Relaxed point defects in Sc2Se3O9 (P63/m)

Each is one defect in a periodic cell, named by the atoms that it adds and removes. Nearby atoms may have rearranged, and its site needn't be the most stable one. Unless it was free, the lattice is the bulk crystal's, which may come from another functional.

O in place of one Se atom (O55Sc12Se17, charge -2), loosely relaxed in r2SCAN:
84
Lattice="8.1879 0 -7.6726 -4.0939 7.0909 -7.6726 4.0939 7.0909 7.6726" pbc="T T T"
Se 7.135 2.142 -9.635
O 5.511 2.783 -9.598
Se 2.7 5.265 -9.562
O -0.407 7.904 -9.593
Se 6.37 6.847 -9.542
Se 3.089 9.209 -9.47
O 5.823 12.362 -8.335
O 1.667 5.39 -8.236
O 6.722 5.946 -8.187
O 3.737 10.034 -8.138
Sc -0.105 9.277 -7.844
Sc 4.122 11.866 -7.355
Sc -0.022 4.727 -7.304
Sc 8.192 4.654 -7.204
O -1.565 8.076 -7.173
O 5.453 1.256 -7.13
O 6.506 8.931 -7.069
O 4.263 4.138 -6.973
O 1.456 8.295 -6.929
O -1.567 9.111 -6.157
Se 5.874 0.343 -5.774
O -1.536 4.454 -5.774
Se 5.438 9.063 -5.773
O 2.645 11.548 -5.782
Se 9.105 12.109 -5.815
O 0.997 3.586 -5.738
O 9.05 3.854 -5.729
O 6.549 4.366 -5.712
Se 4.964 4.983 -5.674
O 0.513 6.144 -5.697
O 8.38 6.408 -5.742
Se 1.871 7.225 -5.693
O 5.167 10.773 -5.747
O -1.166 8.539 -4.892
O 5.393 1.303 -4.479
O 0.419 11.105 -4.472
O 8.435 11.264 -4.511
O 9.504 8.384 -4.429
O 6.43 8.899 -4.419
O 2.366 1.821 -4.348
O 4.322 4.181 -4.318
O 1.639 8.143 -4.287
Sc 8.209 4.633 -4.243
Sc 4.092 11.903 -4.211
Sc -0.053 4.716 -4.149
Sc 0.065 9.326 -3.579
Sc 8.14 9.512 -3.5
Sc 4.075 2.395 -3.38
O -0.444 2.877 -3.36
O 2.646 13.086 -3.405
O 9.929 5.372 -3.289
O 6.772 5.964 -3.283
O -1.418 5.819 -3.159
O 3.799 10.2 -3.172
O 5.76 12.544 -3.211
O 7.817 2.971 -3.087
O 1.604 5.183 -3.122
Se 10.964 5.146 -1.991
Se 6.385 6.882 -1.951
O -1.034 10.523 -2.019
Se 2.331 13.924 -1.97
O -0.479 7.967 -1.942
O 7.66 8.074 -1.926
Se 3.18 9.25 -1.919
O 1.534 9.763 -1.917
O 7.083 10.652 -1.915
O 5.535 2.65 -1.798
O 2.966 3.385 -1.769
Se 2.698 5.104 -1.83
O 2.756 12.77 -0.815
O -0.337 3.024 -0.741
O 6.872 5.917 -0.643
O 1.713 5.381 -0.505
O 3.812 10.004 -0.543
Sc 0.006 9.457 -0.396
Sc 8.124 9.51 -0.34
O 4.489 4.103 0.543
O 0.323 11.259 0.524
O 1.364 8.368 0.608
O 6.499 8.83 0.676
Se 5.059 4.919 1.886
O 8.703 6.25 1.883
Se 1.613 7.335 1.936
Se 5.44 8.984 1.985

O in place of one Se atom (O55Sc12Se17, charge -4), loosely relaxed in r2SCAN:
84
Lattice="8.1879 0 -7.6726 -4.0939 7.0909 -7.6726 4.0939 7.0909 7.6726" pbc="T T T"
Se 2.718 5.248 -9.618
Se 6.396 6.832 -9.562
O -0.379 8.008 -9.465
Se 3.109 9.278 -9.499
Se -1.847 7.038 -9.302
O 1.654 5.315 -8.313
O 6.646 6.01 -8.128
O 3.718 10.02 -8.091
O -2.192 8.06 -7.805
Sc -0.034 4.665 -7.362
Sc 4.082 11.868 -7.327
Sc 8.18 4.727 -7.226
O 5.5 1.284 -7.089
O 1.179 8.21 -7.116
O 6.507 8.956 -7.109
O 4.296 4.105 -6.967
Se 1.774 7.279 -5.853
O 1.028 3.537 -5.769
O 9.081 3.832 -5.819
O 8.423 6.411 -5.752
Se 5.448 9.114 -5.801
O 5.17 10.804 -5.781
O 2.589 11.602 -5.797
Se 5.875 0.324 -5.739
O 6.576 4.366 -5.702
O 0.514 6.074 -5.746
Se 4.968 4.945 -5.642
O -0.957 9.224 -5.486
O -1.433 8.161 -4.581
O 9.546 8.4 -4.466
O 6.48 8.935 -4.468
O 8.485 11.289 -4.504
O 5.449 1.284 -4.426
O 2.46 1.827 -4.38
O 1.554 8.177 -4.437
O 4.339 4.139 -4.303
Sc 8.28 4.592 -4.282
O 0.487 11.275 -4.285
Sc 0.007 4.695 -4.181
Sc 3.954 11.994 -4.137
Sc -0.078 9.312 -3.691
Sc 8.17 9.524 -3.527
O -0.369 2.82 -3.399
O 9.979 5.403 -3.352
O 6.843 5.939 -3.321
O 3.787 10.107 -3.269
O 5.844 12.464 -3.303
Sc 4.107 2.342 -3.246
O 1.67 5.197 -3.173
O -1.323 5.696 -3.064
O 2.864 13.109 -3.149
O 8.061 2.993 -3.035
Se -0.975 2.161 -1.963
O 5.661 2.873 -1.958
Se 10.949 5.141 -2.003
Se 6.418 6.87 -2.006
O 7.704 8.05 -1.954
Se 3.128 9.206 -2.008
O 1.498 9.755 -1.979
O 9.653 9.814 -1.965
O -1.086 10.516 -2.036
O -0.45 7.931 -1.922
O 7.166 10.633 -1.934
Se 2.709 5.13 -1.832
O 2.938 3.428 -1.71
O -0.35 3.181 -0.813
O 9.839 5.279 -0.723
O 6.838 5.914 -0.674
O 1.676 5.477 -0.551
O 3.796 9.956 -0.635
O 2.714 12.806 -0.623
Sc 0.004 9.458 -0.46
Sc 8.178 9.491 -0.353
Sc 3.456 2.135 0.144
O 0.328 11.227 0.532
O 1.366 8.377 0.575
O 6.544 8.807 0.637
O 4.329 4.059 0.695
Se 0.985 12.082 1.834
O 8.66 6.29 1.876
Se 1.647 7.356 1.899
O 2.591 11.434 1.904
Se 4.984 4.958 1.952
Se 5.514 8.949 1.98

O in place of one Se atom (O55Sc12Se17, charge +1, atomic moments summing to 0.9 μB), loosely relaxed in r2SCAN:
84
Lattice="8.1879 0 -7.6726 -4.0939 7.0909 -7.6726 4.0939 7.0909 7.6726" pbc="T T T"
Se 6.393 6.971 -9.773
Se 2.764 5.116 -9.688
Se 2.995 9.174 -9.633
O 1.617 5.275 -8.462
O 6.717 5.955 -8.458
O 3.739 10.07 -8.417
O 7.88 2.9 -8.188
O -1.466 5.894 -8.121
O 5.904 12.374 -8.106
Sc 7.999 4.772 -7.486
Sc 0.025 4.703 -7.369
Sc 4.107 11.759 -7.345
O 4.358 4.128 -7.165
O 6.452 8.83 -7.223
O 1.438 8.319 -7.136
O 8.545 11.123 -6.967
O 5.398 1.229 -6.881
O -0.915 8.98 -6.03
O 1.09 3.595 -5.799
O -1.419 4.37 -5.758
O 6.602 4.496 -5.822
Se 4.906 4.892 -5.772
O 8.671 6.127 -5.771
O 0.553 6.184 -5.832
Se 1.833 7.347 -5.808
Se 5.53 8.922 -5.813
O 5.105 10.591 -5.792
O 2.592 11.407 -5.772
Se 9.224 12.025 -5.709
O 4.519 13.192 -5.749
Se 5.795 0.179 -5.62
O -2.172 9.01 -5.504
O 6.709 8.85 -4.608
O 4.383 3.895 -4.524
O 1.408 8.294 -4.472
O 9.725 8.258 -4.474
O 0.282 11.34 -4.49
O 2.261 1.651 -4.43
O 8.688 11.207 -4.333
O 5.278 1.001 -4.241
Sc 0.073 4.778 -4.23
O -2.08 9.139 -4.171
Sc 4.13 11.723 -4.195
Sc 7.904 4.706 -4.081
Sc 0.041 9.52 -3.621
Sc 8.255 9.436 -3.479
Sc 3.926 2.269 -3.434
O 7.542 2.895 -3.367
O 1.825 5.331 -3.351
O -1.303 6.06 -3.43
O 5.926 12.268 -3.417
O 6.554 5.977 -3.268
O 3.839 9.94 -3.246
O -0.309 3.112 -3.147
O 2.927 12.885 -3.075
O 9.503 5.267 -3
O -0.472 8.083 -2.024
O 1.482 9.843 -2.009
O -1.015 10.662 -1.988
Se -0.877 2.125 -1.911
O 5.451 2.654 -1.871
Se 2.702 5.191 -1.917
Se 10.787 5.238 -1.918
Se 6.376 6.902 -1.859
O 7.755 7.945 -1.942
Se 3.092 9.185 -1.936
O 9.738 9.661 -1.879
O 7.194 10.503 -1.944
Se 2.247 13.82 -1.857
O 2.949 3.474 -1.834
O 3.373 0.95 -1.746
O 1.518 5.403 -0.736
O 6.874 5.85 -0.645
O 3.712 10.017 -0.605
Sc -0.049 9.538 -0.44
Sc 4.09 2.405 -0.286
Sc 8.201 9.378 -0.328
O 4.427 4.242 0.521
O 1.327 8.281 0.553
O 6.483 8.781 0.586
Se 1.903 7.405 1.828
O 1.042 4.751 1.927
Se 5.109 5.015 1.86
Se 5.404 8.971 1.866

O in place of one Se atom (O55Sc12Se17, charge -1, atomic moments summing to 0.9 μB), loosely relaxed in r2SCAN:
84
Lattice="8.1879 0 -7.6726 -4.0939 7.0909 -7.6726 4.0939 7.0909 7.6726" pbc="T T T"
O 5.527 2.751 -9.613
Se 2.71 5.226 -9.565
O -0.474 7.998 -9.574
Se 6.38 6.812 -9.513
Se 3.139 9.192 -9.511
O 5.778 12.351 -8.345
O 1.671 5.383 -8.246
O 6.768 5.903 -8.178
O 3.712 10.013 -8.15
Sc 4.097 11.85 -7.354
Sc -0.024 4.747 -7.31
Sc 8.225 4.595 -7.239
O 4.315 4.13 -7.043
O 1.391 8.314 -6.996
O 6.484 8.894 -7.046
O -1.556 8.499 -6.934
Se 5.865 0.306 -5.785
O 1.009 3.623 -5.754
O 9.092 3.768 -5.767
O -1.535 4.446 -5.772
O 8.44 6.332 -5.76
O -1.388 9.24 -5.801
O 2.607 11.527 -5.757
Se 9.102 12.084 -5.795
O 6.592 4.322 -5.744
Se 5.018 4.971 -5.749
O 0.447 6.197 -5.727
Se 1.801 7.272 -5.731
Se 5.419 9.036 -5.747
O 5.138 10.746 -5.743
O -1.466 8.486 -4.661
O 5.4 1.277 -4.49
O 8.448 11.233 -4.494
O 2.354 1.813 -4.384
O 4.329 4.189 -4.407
O 1.501 8.216 -4.362
O 9.5 8.335 -4.434
O 6.421 8.875 -4.405
O 0.368 11.107 -4.445
Sc 8.25 4.6 -4.281
Sc -0.065 4.715 -4.159
Sc 4.106 11.88 -4.199
Sc 4.07 2.418 -3.48
Sc 0.073 9.372 -3.454
Sc 8.146 9.476 -3.502
O -0.431 2.884 -3.374
O 9.952 5.332 -3.307
O 6.833 5.893 -3.274
O 2.69 13.058 -3.32
O 1.62 5.241 -3.194
O -1.41 5.819 -3.152
O 3.759 10.145 -3.208
O 5.763 12.504 -3.21
O 7.914 2.93 -3.109
Se -1.04 2.115 -1.995
Se 10.944 5.143 -1.976
Se 6.407 6.839 -1.973
O -1.034 10.519 -1.978
Se 2.307 13.963 -1.951
O 5.58 2.668 -1.89
O 3.046 3.478 -1.851
Se 2.697 5.186 -1.895
O -0.489 7.961 -1.914
O 7.678 8.032 -1.932
Se 3.168 9.243 -1.913
O 1.512 9.755 -1.901
O 7.077 10.613 -1.916
O -0.303 2.956 -0.758
O 2.723 12.922 -0.693
O 1.703 5.371 -0.567
O 6.834 5.899 -0.626
O 3.784 10.054 -0.573
Sc 8.137 9.476 -0.358
Sc 4.14 2.355 -0.345
Sc -0.012 9.433 -0.338
O 9.54 8.305 0.535
O 0.315 11.241 0.543
O 4.444 4.132 0.584
O 1.373 8.336 0.609
O 6.485 8.849 0.65
Se 5.047 4.936 1.938
O 8.681 6.221 1.891
Se 1.645 7.305 1.932
Se 5.425 9.014 1.951

O in place of one Se atom (O55Sc12Se17, charge -3, atomic moments summing to 0.8 μB), loosely relaxed in r2SCAN:
84
Lattice="8.1879 0 -7.6726 -4.0939 7.0909 -7.6726 4.0939 7.0909 7.6726" pbc="T T T"
O 7.103 10.518 -9.679
Se 2.697 5.243 -9.583
O -0.311 8.003 -9.582
Se 6.402 6.791 -9.51
Se 3.097 9.254 -9.459
Se -1.806 7.08 -9.352
O 1.652 5.331 -8.262
O 6.793 5.925 -8.146
O 3.723 10.028 -8.083
O -2 8.147 -7.829
Sc -0.066 4.692 -7.361
Sc 4.075 11.873 -7.312
Sc 8.281 4.616 -7.21
O 5.487 1.238 -7.148
O 6.48 8.919 -7.062
O 4.36 4.109 -6.996
O 1.244 8.262 -7.031
Se 5.875 0.313 -5.786
O 1.001 3.574 -5.769
O 9.186 3.779 -5.76
O 8.463 6.337 -5.755
Se 1.734 7.264 -5.779
Se 5.406 9.107 -5.766
O 5.154 10.802 -5.754
O 2.58 11.594 -5.774
Se 9.119 12.071 -5.832
O 6.653 4.294 -5.713
Se 5.073 4.948 -5.698
O 0.417 6.133 -5.726
O -0.906 9.202 -5.47
O -1.55 8.332 -4.679
O 5.48 1.316 -4.496
O 9.495 8.37 -4.456
O 8.433 11.258 -4.518
O 2.466 1.877 -4.4
O 1.473 8.169 -4.366
O 6.423 8.906 -4.428
O 4.392 4.198 -4.345
Sc 8.311 4.558 -4.257
O 0.472 11.262 -4.272
Sc -0.047 4.673 -4.184
Sc 3.954 12.011 -4.119
Sc -0.011 9.385 -3.58
Sc 8.131 9.506 -3.517
Sc 4.154 2.383 -3.357
O -0.405 2.825 -3.391
O 9.988 5.398 -3.313
O 6.891 5.895 -3.297
O 3.738 10.125 -3.258
O 5.801 12.483 -3.25
O 1.618 5.224 -3.2
O 2.792 13.131 -3.187
O -1.381 5.767 -3.132
O 8.028 2.931 -3.035
Se -1.019 2.126 -1.976
Se 10.95 5.151 -1.962
Se 6.427 6.84 -2.009
Se 3.115 9.223 -1.986
O 1.465 9.742 -1.955
O 9.63 9.828 -1.968
O 5.627 2.835 -1.894
Se 2.708 5.16 -1.906
O -0.495 7.957 -1.93
O 7.686 8.045 -1.949
O 7.128 10.629 -1.918
O 3.001 3.463 -1.828
O -0.345 3.08 -0.793
O 9.847 5.279 -0.683
O 2.721 12.85 -0.668
O 1.726 5.417 -0.571
O 6.825 5.917 -0.647
O 3.755 9.984 -0.617
Sc -0.029 9.434 -0.401
Sc 8.163 9.489 -0.361
Sc 3.645 2.183 -0.115
O 0.302 11.231 0.519
O 1.346 8.349 0.589
O 6.513 8.842 0.629
O 4.333 4.05 0.716
O 8.65 6.29 1.889
Se 1.648 7.337 1.917
O 2.548 11.454 1.896
Se 4.99 4.951 1.964
Se 5.5 8.985 1.977

Sc in place of one O atom (O53Sc13Se18, charge +1), loosely relaxed in r2SCAN:
84
Lattice="8.1879 0 -7.6726 -4.0939 7.0909 -7.6726 4.0939 7.0909 7.6726" pbc="T T T"
Se 6.884 12.094 -9.787
O 5.116 3.056 -9.622
Se 6.334 6.849 -9.585
Se 2.716 5.105 -9.457
Se 3.12 9.1 -9.38
O 5.77 12.249 -8.532
O 6.866 5.821 -8.36
O 1.552 5.469 -8.261
O -1.351 6 -8.187
O 3.692 10.023 -8.107
Sc -0.004 9.464 -7.566
Sc -0.03 4.707 -7.308
Sc 8.079 4.676 -7.25
Sc 4.21 11.846 -7.335
O 5.626 1.274 -7.208
O 6.485 8.829 -7.099
O 1.432 8.171 -6.982
O 4.274 4.181 -6.899
Se -2.428 8.992 -6.081
Se 8.954 11.974 -5.938
Se 6 0.401 -5.826
O 9.158 3.494 -5.815
Se 5.42 8.991 -5.779
O 5.25 10.73 -5.759
O 4.834 13.318 -5.847
O 0.926 3.623 -5.689
O 6.634 4.249 -5.725
Se 5.05 4.975 -5.653
O 8.501 6.091 -5.696
Se 1.809 7.115 -5.713
O 2.794 11.632 -5.676
O 0.37 6.146 -5.64
O -0.73 9.152 -5.539
O 8.295 11.023 -4.74
O 5.335 1.34 -4.572
O 6.352 8.731 -4.413
O 1.626 8.062 -4.316
O 9.455 8.142 -4.278
O 4.439 4.225 -4.24
Sc -0.375 4.674 -4.212
O 0.668 11.278 -4.23
Sc 4.381 11.935 -4.19
O 2.302 2.069 -4.108
Sc 8.17 4.546 -4.142
Sc 0.2 9.39 -3.613
O 10.008 5.119 -3.49
Sc 4.288 2.424 -3.372
Sc 8.105 9.463 -3.415
O -0.473 2.78 -3.331
O -1.663 5.926 -3.321
O 6.026 12.627 -3.229
O 3.214 13.326 -3.195
O 7.741 2.841 -3.081
O 6.963 5.756 -3.106
O 3.773 10.349 -3.131
O 1.303 4.794 -2.888
Sc 1.409 2.673 -2.303
O -0.487 7.895 -2.068
O -1.017 10.378 -2.117
Se 3.261 9.264 -1.956
O 1.557 9.586 -1.956
Se -0.869 1.759 -1.912
Se 6.434 6.773 -1.865
O 7.655 7.979 -1.851
Se 2.236 13.82 -1.936
Se 2.554 5.339 -1.813
O 6.671 10.495 -1.82
O 2.94 1.269 -1.66
O 5.506 2.441 -1.687
O 3.182 3.704 -1.653
O -0.1 2.95 -0.79
O 6.836 5.901 -0.477
O 3.71 10.009 -0.511
O 1.716 5.458 -0.385
Sc -0.008 9.317 -0.41
Sc 8.207 9.547 -0.42
O 0.328 11.204 0.297
O 4.6 4.198 0.75
O 1.233 8.249 0.744
O 6.623 8.871 0.908
O 2.451 11.491 1.844
Se 1.64 7.23 2.034
Se 5.252 5.049 2.062
Se 5.464 9.048 2.062

Sc in place of one O atom (O53Sc13Se18, charge +3), loosely relaxed in r2SCAN:
84
Lattice="8.1879 0 -7.6726 -4.0939 7.0909 -7.6726 4.0939 7.0909 7.6726" pbc="T T T"
Se 6.362 7.06 -9.786
Se 3.099 9.195 -9.67
Se 2.821 5.136 -9.531
O 6.768 6.019 -8.501
O 3.774 10.037 -8.378
O 1.716 5.322 -8.271
O 7.761 3.026 -8.239
Sc 7.914 4.855 -7.474
Sc 4.239 11.746 -7.381
Sc 0.024 4.749 -7.303
O 4.488 4.149 -7.155
O 6.489 8.802 -7.19
O 1.322 8.304 -7.1
O 8.518 11.168 -7.033
Se 4.934 5.01 -5.792
O 8.957 5.733 -5.754
Se 1.807 7.338 -5.802
Se 5.471 8.927 -5.848
O 5.239 10.65 -5.821
O 2.709 11.281 -5.767
O 4.69 13.183 -5.806
Se 5.916 0.232 -5.736
O 1.06 3.671 -5.658
O -1.487 4.417 -5.748
O 6.669 4.604 -5.748
O 0.503 6.218 -5.716
Se 9.132 11.988 -5.688
O 4.354 4.11 -4.507
O 1.463 8.345 -4.486
O 6.501 8.726 -4.527
O -1.561 9.469 -4.538
O 0.316 11.459 -4.546
O 5.383 1.167 -4.44
O 8.592 11.034 -4.406
O 2.272 1.742 -4.318
O 9.353 7.962 -4.333
Sc 4.313 11.783 -4.17
Sc -0.073 4.766 -4.144
Sc 7.924 4.815 -4.048
O 10.02 4.984 -3.671
Sc 4.032 2.343 -3.527
O -1.51 6.114 -3.465
Sc 0.215 9.524 -3.477
O 7.82 2.925 -3.364
Sc 8.088 9.37 -3.434
O 2.887 12.964 -3.31
O -0.485 2.994 -3.235
O 3.9 10.086 -3.151
O 5.963 12.435 -3.244
O 6.679 5.82 -2.953
O 1.317 5.323 -2.739
Se 10.902 5.183 -2.188
O -0.438 8.087 -2.058
O 5.58 2.733 -1.97
O -0.874 10.659 -1.953
Se 2.359 13.888 -1.996
O 3.6 0.931 -1.91
Se -1.011 2.123 -1.895
O 3.083 3.521 -1.928
Se 3.252 9.213 -1.866
O 9.611 9.666 -1.89
O 1.596 9.769 -1.89
O 7.109 10.5 -1.876
O 7.626 7.922 -1.782
Se 2.626 5.154 -1.709
Se 6.31 6.835 -1.634
O 9.65 5.333 -1.083
O 2.766 12.975 -0.642
O 3.806 10.011 -0.491
Sc 4.14 2.355 -0.433
Sc 0.025 9.469 -0.358
O 6.757 5.863 -0.32
Sc 8.162 9.397 -0.285
O 1.82 5.015 -0.172
O 1.176 8.072 0.648
O 9.599 8.258 0.599
O 2.421 2.353 0.688
O 4.384 4.292 0.663
O 6.496 8.872 0.728
Sc 2.595 4.228 1.911
Se 5.389 5.091 1.857
Se 1.255 2.01 1.971
Se 1.775 7.253 1.967
Se 5.39 9.044 1.993

Sc in place of one O atom (O53Sc13Se18, charge +5), loosely relaxed in r2SCAN:
84
Lattice="8.1879 0 -7.6726 -4.0939 7.0909 -7.6726 4.0939 7.0909 7.6726" pbc="T T T"
Se 4.898 8.99 -12.514
O 5.558 2.878 -9.656
Se 6.951 1.958 -9.647
Se 2.775 5.233 -9.559
Se 3.3 9.047 -9.581
O 7.106 10.428 -9.586
Se 6.86 12.145 -9.581
Se 6.467 6.779 -9.466
O 3.682 10.084 -8.373
O 1.602 5.324 -8.342
O 6.976 5.738 -8.231
O -1.375 5.896 -8.192
Sc -0.007 4.622 -7.361
Sc 4.07 11.911 -7.311
O 4.541 4.246 -7.216
Sc 8.211 4.591 -7.239
O 1.223 8.118 -7.065
O 6.439 8.84 -7.028
Se 5.175 5.11 -5.929
Se 9.027 12.007 -5.853
O 8.774 6.069 -5.784
Se 5.314 9.048 -5.784
O 5.118 10.776 -5.769
O 0.96 3.541 -5.702
O 6.742 4.362 -5.739
O 0.401 6.065 -5.701
Se 1.728 7.167 -5.742
O 2.64 11.636 -5.671
O 9.159 3.381 -5.612
O 5.621 1.42 -4.837
O 4.402 4.371 -4.594
O 8.395 11.038 -4.634
O 1.372 8.13 -4.412
O 6.243 8.808 -4.387
Sc -0.301 4.674 -4.273
O 9.381 8.122 -4.254
O 0.439 11.141 -4.311
O -1.8 8.677 -4.239
Sc 4.246 12.013 -4.174
O 2.359 2.066 -4.054
Sc 8.223 4.949 -4.141
Sc 4.402 2.57 -3.826
Sc 7.954 9.436 -3.542
O 8.077 2.814 -3.361
Sc 0.085 9.37 -3.403
O -0.326 2.64 -3.33
O 9.987 5.214 -3.292
O 6.017 12.565 -3.32
O -1.471 5.813 -3.162
O 6.827 5.845 -3.101
O 3.7 10.477 -3.056
O 3.264 13.526 -3.094
O 1.447 4.79 -3.019
Sc 1.512 2.76 -2.26
O 5.714 2.347 -2.117
O 3.469 3.708 -2.023
Se 3.197 9.29 -1.971
Se 2.683 5.292 -1.929
O -0.38 7.852 -1.854
O 7.61 8.048 -1.857
O 1.508 9.685 -1.866
O 7.1 10.598 -1.917
Se 6.332 6.884 -1.848
Se 2.208 13.842 -1.844
O 2.77 1.336 -1.36
O -0.113 2.773 -0.85
O 9.811 5.248 -0.685
O 1.865 4.964 -0.506
O 6.69 5.956 -0.491
O 3.787 9.883 -0.505
Sc 4.409 2.382 -0.437
Sc 8.143 9.537 -0.378
Sc -0.024 9.387 -0.286
O 9.699 8.302 0.233
O 0.273 11.286 0.414
O 4.497 3.931 0.73
O 1.338 8.32 0.764
O 6.839 8.945 1.043
Se 10.064 7.377 1.604
O 8.714 6.331 1.786
O 2.494 11.428 1.849
Se 5.054 4.912 2.012
Se 1.797 7.35 2.043
Se 5.551 9.009 2.094

Sc in place of one O atom (O53Sc13Se18, charge -1), loosely relaxed in r2SCAN:
84
Lattice="8.1879 0 -7.6726 -4.0939 7.0909 -7.6726 4.0939 7.0909 7.6726" pbc="T T T"
O 7.104 10.535 -9.566
Se 2.659 5.146 -9.532
Se 3.218 9.178 -9.524
Se 6.418 6.8 -9.397
Se 7.053 2.527 -9.105
O 1.627 5.347 -8.207
O 6.94 5.787 -8.174
O -1.422 5.97 -8.23
O 3.834 9.938 -8.155
Sc -0.129 4.837 -7.291
Sc 4.045 11.796 -7.309
O 4.49 4.091 -7.161
O 8.47 11.254 -7.087
O 1.258 8.33 -6.965
O 6.502 8.842 -6.986
Se -2.207 9.011 -6.096
O 6.838 4.096 -5.863
Se 5.276 4.858 -5.872
Se 5.854 0.235 -5.83
O 8.654 6.074 -5.829
O 2.58 11.491 -5.759
O 0.935 3.665 -5.683
O 0.324 6.254 -5.677
Se 1.712 7.293 -5.699
Se 5.367 8.996 -5.741
O 5.115 10.71 -5.721
Se 9.037 12.049 -5.71
O 5.476 1.171 -4.473
O 4.549 4.125 -4.529
O 9.396 8.21 -4.467
O -1.459 8.744 -4.531
O 8.36 11.152 -4.457
O 6.306 8.771 -4.361
O 0.368 11.196 -4.375
Sc 8.332 4.548 -4.289
O 1.501 8.264 -4.34
O 2.301 1.97 -4.24
Sc 4.056 11.897 -4.155
Sc -0.148 4.773 -4.106
Sc 4.284 2.406 -3.452
Sc -0.003 9.393 -3.455
Sc 8.082 9.376 -3.495
O 9.94 5.292 -3.31
O 1.613 5.46 -3.332
O 6.963 5.764 -3.33
O 2.708 13.082 -3.34
O 5.752 12.503 -3.19
O 8.019 2.897 -3.136
O -1.506 5.869 -3.12
O 3.734 10.196 -3.118
O -0.195 3.055 -2.935
Sc 1.576 1.925 -2.187
O 3.094 3.734 -2.039
Se 2.707 5.432 -2.046
Se 6.382 6.685 -2.05
O 9.441 9.778 -1.991
Se 1.651 13.208 -1.963
O 5.708 2.772 -1.876
Se 10.872 5.148 -1.915
O 7.578 7.93 -1.921
O 6.916 10.513 -1.893
O 3.461 1.393 -1.846
O -0.47 7.947 -1.843
Se 3.138 9.276 -1.84
O 1.487 9.769 -1.837
O 9.76 5.281 -0.65
O 1.721 5.554 -0.693
O 6.758 5.767 -0.679
O 0.964 2.724 -0.522
O 3.729 10.085 -0.48
Sc 8.068 9.435 -0.401
Sc 4.177 2.466 -0.333
Sc -0.023 9.437 -0.311
Sc 0.235 4.463 0.265
O 4.353 4.26 0.646
O 1.353 8.269 0.604
O 9.51 8.324 0.555
O 6.504 8.888 0.803
O 1.28 3.585 1.9
O 8.626 6.215 1.868
Se 1.715 7.259 1.909
Se 5.046 5 2
Se 5.389 9.086 2.026
O 2.499 11.498 2.004

Sc in place of one O atom (O53Sc13Se18, charge -3), loosely relaxed in r2SCAN:
84
Lattice="8.1879 0 -7.6726 -4.0939 7.0909 -7.6726 4.0939 7.0909 7.6726" pbc="T T T"
Se 2.613 5.178 -9.466
Se 6.376 6.635 -9.468
Se 3.287 9.253 -9.47
O 6.993 10.502 -9.545
Se 6.772 12.23 -9.494
O 7.013 5.652 -8.274
O 1.605 5.466 -8.134
Sc 8.024 9.41 -7.957
O 3.835 9.964 -8.048
Sc -0.112 4.747 -7.287
Sc 3.991 11.857 -7.233
O 4.552 4.209 -7.056
O 8.394 11.2 -7.056
O 5.603 1.21 -7.025
O 1.192 8.353 -6.834
O 6.452 8.837 -6.83
Se -2.259 9.039 -6.15
O 1.023 3.642 -5.772
O 6.911 4.16 -5.803
Se 5.353 4.933 -5.772
O 8.72 6.111 -5.834
Se 9.066 12.066 -5.762
Se 5.906 0.208 -5.727
O 0.27 6.182 -5.656
O 5.053 10.771 -5.656
O 2.517 11.578 -5.705
Se 1.632 7.237 -5.633
Se 5.314 9.054 -5.578
O 9 8.507 -4.85
O -1.508 8.67 -4.596
O 5.573 1.186 -4.379
O 4.649 4.203 -4.416
O 0.315 11.09 -4.372
O 8.293 11.403 -4.431
O 2.468 2.049 -4.25
Sc 8.389 4.647 -4.266
Sc -0.147 4.566 -4.152
O 1.411 8.135 -4.22
O 6.198 8.915 -4.171
Sc 3.987 11.942 -4.086
Sc 4.327 2.429 -3.398
Sc -0.111 9.324 -3.436
Sc 8.127 9.588 -3.385
O -0.1 2.771 -3.324
O 10.003 5.388 -3.254
O 7.02 5.861 -3.336
O 1.516 5.282 -3.232
O -1.475 5.814 -3.221
O 3.577 10.165 -3.187
O 2.659 13.084 -3.217
O 5.663 12.509 -3.105
O 8.087 3.042 -3.038
Sc 1.512 1.95 -2.156
Se 2.711 5.431 -2.053
O 3.184 3.771 -1.971
Se 6.472 6.799 -2.042
O 9.388 9.965 -2
O 7.711 7.968 -1.904
Se 3.003 9.259 -1.885
O 3.505 1.431 -1.81
O 5.768 2.785 -1.811
O -0.652 7.931 -1.843
O 1.363 9.794 -1.844
O 6.835 10.57 -1.772
Se 1.617 13.346 -1.84
O 6.771 5.812 -0.689
O 0.81 2.818 -0.552
O 9.697 5.271 -0.61
O 1.845 5.593 -0.63
O 3.689 10.051 -0.56
O 2.637 12.943 -0.468
Sc 8.408 9.519 -0.438
Sc 4.186 2.479 -0.314
Sc 0.317 4.493 0.278
O 1.319 8.193 0.342
O 4.339 4.295 0.664
O 6.721 8.931 0.778
Se 1.638 7.443 1.829
O 1.339 3.625 1.938
O 8.597 6.267 1.949
Se 5.595 9.069 1.985
O 2.474 11.357 1.982
Se 4.953 4.998 2.068
Se 3.422 8.103 4.489
